Relaxed crystal structures

Sr2NiNbO6 (I4/m), relaxed in r2SCAN:
{"group": "I4/m", "cell": {"a": 5.445, "c": 8.083}, "sites": [["Sr", "4d", 0, 0.5, 0.25], ["Ni", "2a", 0, 0, 0], ["Nb", "2b", 0, 0, 0.5], ["O", "4e", 0, 0, 0.2561], ["O", "8h", 0.2174, 0.2724, 0]]}

Sr2RuNbO6 (I4/m), relaxed in r2SCAN:
{"group": "I4/m", "cell": {"a": 5.59, "c": 8.038}, "sites": [["Sr", "4d", 0, 0.5, 0.25], ["Ru", "2a", 0, 0, 0], ["Nb", "2b", 0, 0, 0.5], ["O", "4e", 0, 0, 0.2535], ["O", "8h", 0.2185, 0.2851, 0]]}

Sr2RuNbO6 (P21/c), relaxed in r2SCAN:
{"group": "P2_1/n", "cell": {"a": 5.661, "b": 5.627, "c": 7.896, "beta": 89.92}, "sites": [["Sr", "4e", 0.9972, 0.0119, 0.2493], ["Ru", "2c", 0.5, 0, 0.5], ["Nb", "2b", 0.5, 0, 0], ["O", "4e", 0.0461, 0.4968, 0.251], ["O", "4e", 0.7279, 0.2617, 0.0237], ["O", "4e", 0.7358, 0.2678, 0.476]]}

Sr2RuNbO6 (P4/mbm), relaxed in r2SCAN:
{"group": "P4/mbm", "cell": {"a": 5.621, "c": 7.977}, "sites": [["Sr", "4f", 0, 0.5, 0.2288], ["Ru", "2a", 0, 0, 0], ["Nb", "2b", 0, 0, 0.5], ["O", "4e", 0, 0, 0.256], ["O", "4g", 0.219, 0.719, 0], ["O", "4h", 0.2948, 0.7948, 0.5]]}
